Relaxed point defects in MgSc2Se4 (Fd-3m)

Each is one defect in a periodic cell, named by the atoms that it adds and removes. Nearby atoms may have rearranged, and its site needn't be the most stable one. Unless it was free, the lattice is the bulk crystal's, which may come from another functional.

Mg in place of one Se atom (Mg9Sc16Se31, charge +3, atomic moments summing to 0.3 μB), relaxed in r2SCAN:
56
Lattice="0 0 11.1757 0 -11.1757 0 11.1757 0 0" pbc="T T T"
Sc 5.676 -11.142 0.028
Sc 8.46 -8.308 0.027
Sc 0.03 -5.491 0.024
Sc 2.865 -2.711 0.024
Se 2.861 -11.103 0.067
Se 8.489 -11.067 0.104
Mg 0.142 -11.046 0.126
Se 0.069 -8.308 0.068
Se 0.102 -2.684 0.095
Se 5.749 -8.441 0.158
Se 2.729 -5.426 0.156
Mg 6.994 -4.179 1.423
Mg 1.871 -9.263 1.914
Se 5.748 -11.012 2.73
Se 8.464 -8.425 2.747
Se 0.16 -5.422 2.728
Se 2.748 -2.704 2.739
Sc 5.878 -8.339 2.83
Sc 2.833 -5.288 2.83
Se 0.069 -11.102 2.865
Sc 8.459 -11.145 2.864
Se 5.48 -5.694 2.862
Sc 0.026 -2.71 2.855
Se 8.518 -2.653 2.854
Mg 9.892 -6.9 4.27
Mg 4.271 -1.281 4.271
Se 5.48 -8.308 5.476
Se 2.863 -5.699 5.471
Sc 8.375 -2.802 5.545
Se 11.113 -2.656 5.536
Se 8.521 -0.065 5.543
Sc 5.592 -5.581 5.59
Sc 0.03 -11.147 5.682
Se 2.729 -11.015 5.743
Se 0.159 -8.443 5.747
Se 8.295 -5.511 5.66
Se 5.662 -2.879 5.659
Sc 2.832 -8.341 5.882
Mg 6.994 -9.747 6.992
Mg 1.428 -4.179 6.992
Se 8.224 -2.959 8.212
Se 5.662 -5.513 8.292
Sc 8.375 -5.625 8.37
Sc 5.555 -2.8 8.371
Se 0.102 -11.076 8.487
Sc 2.866 -11.147 8.459
Se 2.75 -8.431 8.466
Sc 0.027 -8.315 8.46
Se 8.519 -8.316 8.518
Se 11.113 -5.635 8.515
Se 2.864 -2.657 8.514
Se 5.545 -0.064 8.52
Mg 9.599 -1.555 9.616
Mg 4.271 -6.9 9.89
Se 8.521 -5.629 11.106
Se 5.545 -2.651 11.107

Mg in place of one Sc atom (Mg9Sc15Se32, charge -1), relaxed in r2SCAN:
56
Lattice="0 0 11.1757 0 -11.1757 0 11.1757 0 0" pbc="T T T"
Se 8.301 -11.089 0.083
Se 5.666 -8.471 0.081
Se 2.701 -5.505 0.083
Se 0.085 -2.874 0.082
Mg 1.393 -9.78 1.39
Mg 6.961 -4.214 1.402
Se 5.666 -11.091 2.701
Se 8.306 -8.462 2.71
Se 0.084 -5.503 2.7
Se 2.709 -2.867 2.707
Sc 5.587 -8.357 2.815
Sc 2.817 -5.586 2.813
Sc 11.173 -2.799 2.797
Sc 8.372 0.001 2.8
Se 2.868 -8.304 2.864
Se 5.495 -5.677 2.865
Se 8.461 -2.71 2.862
Se 11.088 -0.083 2.871
Mg 9.773 -6.961 4.208
Mg 4.209 -1.403 4.209
Se 5.497 -8.305 5.497
Se 2.862 -5.676 5.494
Se 11.087 -2.705 5.503
Se 8.468 -0.087 5.504
Sc 2.814 -8.356 5.582
Mg 5.575 -5.59 5.587
Sc 8.352 -2.822 5.584
Sc 11.172 0 5.584
Se 2.702 -11.089 5.666
Se 0.082 -8.471 5.667
Se 8.307 -5.501 5.673
Se 5.671 -2.869 5.67
Mg 6.962 -9.771 6.961
Mg 1.399 -4.211 6.961
Se 0.084 -11.09 8.297
Se 2.712 -8.464 8.303
Sc 8.355 -5.588 8.35
Se 5.673 -5.503 8.302
Se 8.305 -2.87 8.302
Sc 2.801 -11.174 8.371
Sc 0 -8.375 8.372
Sc 5.587 -2.822 8.35
Se 8.463 -8.307 8.461
Se 11.087 -5.67 8.467
Se 2.868 -2.712 8.459
Se 5.506 -0.087 8.467
Mg 4.209 -6.962 9.771
Mg 9.779 -1.395 9.778
Se 11.087 -8.3 11.087
Se 8.468 -5.669 11.084
Se 5.506 -2.704 11.085
Se 2.874 -0.085 11.086
Sc 8.37 -8.373 11.173
Sc 11.172 -5.587 11.172
Sc 2.802 -2.8 11.171
Sc 5.588 0 11.172

Sc in place of one Se atom (Mg8Sc17Se31, charge +3, atomic moments summing to 1.1 μB), relaxed in r2SCAN:
56
Lattice="0 0 11.1757 0 -11.1757 0 11.1757 0 0" pbc="T T T"
Sc 5.687 -11.149 0.021
Sc 2.911 -2.744 0
Se 8.522 -11.058 0.113
Se 2.751 -5.484 0.137
Se 0.138 -2.72 0.098
Mg 0.434 -11 0.17
Se 5.797 -8.431 0.163
Mg 7.003 -4.196 1.415
Se 5.797 -11.008 2.74
Sc 0.248 -8.492 2.679
Se 8.652 -8.425 2.744
Se 0.166 -5.628 2.716
Se 2.752 -2.787 2.731
Sc 6.017 -8.351 2.82
Sc 2.877 -5.392 2.81
Sc 0.055 -2.796 2.838
Se 0.093 -0.015 2.837
Sc 8.481 -0.045 2.834
Se 5.52 -5.725 2.88
Se 8.542 -2.713 2.863
Mg 4.261 -1.302 4.208
Mg 9.772 -6.707 4.464
Se 5.52 -8.291 5.446
Se 0.167 -8.455 5.543
Se 2.846 -5.703 5.468
Se 11.12 -2.708 5.518
Se 8.558 -0.024 5.525
Sc 5.529 -5.547 5.623
Sc 8.368 -2.725 5.575
Sc 0.069 -0.034 5.648
Se 2.751 -11.034 5.687
Se 5.662 -2.847 5.667
Sc 2.877 -8.361 5.779
Se 8.201 -5.411 5.76
Mg 7.003 -9.756 6.975
Mg 1.456 -4.17 7
Se 8.266 -2.922 8.249
Se 5.662 -5.504 8.324
Sc 2.911 -11.171 8.426
Se 2.753 -8.44 8.384
Sc 0.055 -8.333 8.374
Sc 8.368 -5.596 8.446
Sc 5.585 -2.788 8.384
Se 0.138 -11.072 8.45
Se 8.542 -8.308 8.458
Se 11.12 -5.652 8.462
Se 2.898 -2.688 8.483
Se 5.589 -0.058 8.505
Mg 9.671 -1.514 9.656
Mg 4.261 -6.963 9.869
Sc 8.481 -8.337 11.125
Se 8.558 -5.647 11.147
Sc 0.069 -5.521 11.136
Se 5.589 -2.666 11.114
Se 2.985 -0.029 11.141
Se 0.093 -8.333 11.155

Sc in place of one Se atom (Mg8Sc17Se31, charge +5), loosely relaxed in r2SCAN:
56
Lattice="0 0 11.1757 0 -11.1757 0 11.1757 0 0" pbc="T T T"
Sc 5.685 -11.168 0.006
Mg 0.421 -11.055 0.129
Se 8.525 -11.044 0.124
Se 0.128 -2.729 0.095
Se 5.788 -8.436 0.192
Se 2.756 -5.441 0.167
Mg 7.013 -4.211 1.379
Sc 0.005 -8.538 2.592
Se 5.795 -10.981 2.737
Se 0.265 -5.731 2.686
Se 2.723 -2.67 2.726
Se 0.078 -11.17 2.827
Se 8.632 -8.38 2.787
Sc 6.008 -8.337 2.835
Sc 2.957 -5.204 2.805
Sc 0.029 -2.782 2.823
Sc 8.439 -0.097 2.832
Se 5.534 -5.719 2.875
Se 8.55 -2.738 2.864
Mg 4.281 -1.256 4.247
Mg 9.921 -6.602 4.593
Se 2.852 -5.755 5.417
Se 0.261 -8.49 5.479
Se 5.536 -8.297 5.451
Se 11.121 -2.744 5.485
Se 8.584 -0.048 5.507
Sc 5.538 -5.544 5.629
Sc 8.344 -2.748 5.585
Se 2.758 -11.008 5.735
Se 8.187 -5.422 5.74
Se 5.649 -2.856 5.654
Sc 0.082 -0.091 5.703
Sc 2.957 -8.369 5.973
Mg 7.007 -9.797 6.957
Mg 1.491 -4.195 6.977
Se 8.257 -2.927 8.238
Se 5.647 -5.514 8.316
Se 0.123 -11.081 8.446
Sc 0.015 -8.349 8.35
Se 8.536 -8.301 8.423
Se 11.117 -5.683 8.426
Sc 8.342 -5.578 8.417
Sc 5.586 -2.794 8.373
Se 2.715 -8.447 8.506
Se 2.894 -2.694 8.479
Se 5.59 -0.066 8.505
Sc 2.918 -0.025 8.463
Mg 9.618 -1.517 9.662
Mg 4.279 -6.926 9.913
Sc 8.43 -8.337 11.062
Se 8.583 -5.66 11.119
Sc 0.08 -5.479 11.077
Sc 2.924 -2.716 11.149
Se 5.595 -2.67 11.104
Se 0.068 -8.346 11.161
Se 2.981 -0.016 11.161

Sc in place of one Se atom (Mg8Sc17Se31, charge +4, atomic moments summing to 0.7 μB), loosely relaxed in r2SCAN:
56
Lattice="0 0 11.1757 0 -11.1757 0 11.1757 0 0" pbc="T T T"
Sc 5.695 -11.171 0
Se 8.531 -11.055 0.116
Se 0.135 -2.721 0.093
Mg 0.416 -11.019 0.153
Se 5.794 -8.447 0.164
Se 2.762 -5.445 0.159
Mg 7.005 -4.209 1.397
Sc 0.036 -8.533 2.637
Se 5.794 -11.007 2.724
Se 0.242 -5.646 2.702
Se 2.731 -2.671 2.72
Sc 6.012 -8.363 2.808
Se 8.606 -8.392 2.779
Sc 2.932 -5.206 2.8
Sc 0.022 -2.791 2.828
Sc 8.459 -0.069 2.831
Se 0.073 -0.016 2.84
Se 5.521 -5.732 2.865
Se 8.534 -2.729 2.867
Mg 4.285 -1.264 4.243
Mg 9.872 -6.654 4.515
Se 5.52 -8.305 5.439
Se 2.862 -5.746 5.425
Se 0.24 -8.468 5.526
Se 11.121 -2.723 5.501
Se 8.571 -0.046 5.518
Sc 5.551 -5.559 5.612
Sc 8.36 -2.746 5.581
Se 2.761 -11.012 5.725
Se 8.207 -5.429 5.742
Se 5.657 -2.864 5.652
Sc 0.075 -0.057 5.682
Sc 2.931 -8.371 5.965
Mg 7.004 -9.774 6.96
Mg 1.472 -4.201 6.971
Se 8.261 -2.929 8.242
Se 5.656 -5.519 8.307
Se 0.134 -11.078 8.449
Sc 0.02 -8.342 8.377
Se 8.533 -8.304 8.443
Se 11.12 -5.669 8.449
Sc 8.36 -5.59 8.425
Sc 5.59 -2.801 8.369
Se 2.73 -8.45 8.5
Se 2.896 -2.7 8.471
Se 5.593 -0.074 8.494
Sc 2.915 -0.025 8.451
Mg 9.647 -1.518 9.653
Mg 4.285 -6.928 9.907
Sc 8.46 -8.34 11.101
Se 8.571 -5.653 11.126
Sc 0.075 -5.49 11.115
Sc 2.915 -2.72 11.145
Se 5.593 -2.677 11.097
Se 2.981 -0.024 11.146
Se 0.073 -8.331 11.154

Sc in place of one Se atom (Mg8Sc17Se31, charge +2, atomic moments summing to 0.5 μB), loosely relaxed in r2SCAN:
56
Lattice="0 0 11.1757 0 -11.1757 0 11.1757 0 0" pbc="T T T"
Sc 5.694 -11.158 0.014
Sc 2.905 -2.745 0.001
Se 8.514 -11.069 0.1
Se 5.782 -8.442 0.144
Se 2.762 -5.479 0.141
Se 0.145 -2.721 0.092
Mg 0.43 -11.004 0.169
Mg 7.003 -4.2 1.424
Se 5.784 -11.031 2.729
Sc 0.2 -8.484 2.687
Se 0.171 -5.611 2.725
Se 2.753 -2.777 2.732
Sc 5.999 -8.379 2.797
Se 8.621 -8.4 2.767
Sc 2.874 -5.377 2.817
Sc 0.045 -2.795 2.834
Se 0.087 -0.014 2.824
Sc 8.483 -0.03 2.822
Se 5.518 -5.735 2.877
Se 8.527 -2.711 2.868
Mg 4.261 -1.305 4.213
Mg 9.795 -6.7 4.47
Se 5.519 -8.295 5.439
Se 2.871 -5.687 5.485
Se 11.124 -2.701 5.524
Se 8.552 -0.025 5.523
Se 0.173 -8.444 5.558
Sc 5.547 -5.557 5.614
Sc 8.385 -2.722 5.571
Sc 0.071 -0.011 5.632
Se 2.764 -11.03 5.691
Se 5.673 -2.851 5.663
Sc 2.875 -8.354 5.795
Se 8.214 -5.413 5.758
Mg 7.005 -9.75 6.971
Mg 1.447 -4.169 7.001
Se 5.674 -5.509 8.32
Se 8.266 -2.918 8.252
Sc 2.907 -11.17 8.426
Se 0.147 -11.078 8.448
Se 2.754 -8.438 8.394
Sc 0.046 -8.335 8.376
Sc 8.387 -5.597 8.447
Sc 5.589 -2.794 8.379
Se 8.528 -8.302 8.459
Se 11.124 -5.644 8.471
Se 2.904 -2.688 8.483
Se 5.593 -0.066 8.495
Mg 9.69 -1.518 9.651
Mg 4.261 -6.956 9.868
Sc 8.479 -8.344 11.139
Se 8.549 -5.646 11.144
Se 5.592 -2.677 11.106
Se 2.985 -0.034 11.136
Se 0.086 -8.349 11.156
Sc 0.067 -5.541 11.162

Sc in place of one Mg atom (Mg7Sc17Se32, charge +1), loosely relaxed in r2SCAN:
56
Lattice="0 0 11.1757 0 -11.1757 0 11.1757 0 0" pbc="T T T"
Se 8.314 -11.086 0.087
Se 5.658 -8.469 0.086
Se 2.707 -5.518 0.087
Se 0.089 -2.863 0.085
Sc 1.391 -9.771 1.402
Mg 6.986 -4.19 1.395
Se 5.658 -11.087 2.704
Se 8.316 -8.47 2.703
Se 0.09 -5.521 2.703
Se 2.708 -2.862 2.704
Sc 5.636 -8.375 2.799
Sc 2.804 -5.539 2.799
Sc 11.17 -2.842 2.798
Sc 8.337 -0.007 2.8
Se 2.89 -8.291 2.881
Se 5.504 -5.674 2.873
Se 8.47 -2.706 2.873
Se 11.087 -0.095 2.882
Mg 9.768 -6.972 4.2
Mg 4.202 -1.406 4.201
Se 5.503 -8.3 5.499
Se 2.875 -5.674 5.499
Se 11.097 -2.706 5.498
Se 8.47 -0.08 5.498
Sc 2.804 -8.372 5.632
Sc 5.591 -5.585 5.588
Sc 8.382 -2.794 5.588
Sc 11.17 -0.007 5.634
Se 2.706 -11.085 5.655
Se 0.09 -8.47 5.652
Se 8.297 -5.501 5.673
Se 5.674 -2.878 5.672
Mg 6.985 -9.778 6.983
Mg 1.398 -4.188 6.984
Se 0.089 -11.088 8.311
Se 2.708 -8.469 8.31
Sc 11.17 -8.375 8.331
Se 5.674 -5.501 8.295
Se 8.298 -2.878 8.295
Sc 2.802 -0.006 8.334
Sc 8.381 -5.585 8.379
Sc 5.59 -2.794 8.378
Se 8.47 -8.301 8.467
Se 11.098 -5.675 8.467
Se 2.875 -2.704 8.469
Se 5.501 -0.079 8.469
Mg 4.202 -6.973 9.767
Mg 9.768 -1.406 9.768
Se 11.088 -8.291 11.077
Se 8.47 -5.675 11.094
Se 5.501 -2.704 11.094
Se 2.882 -0.085 11.087
Sc 8.336 -8.374 11.165
Sc 11.17 -5.54 11.166
Sc 2.803 -2.837 11.167
Sc 5.633 -0.006 11.167
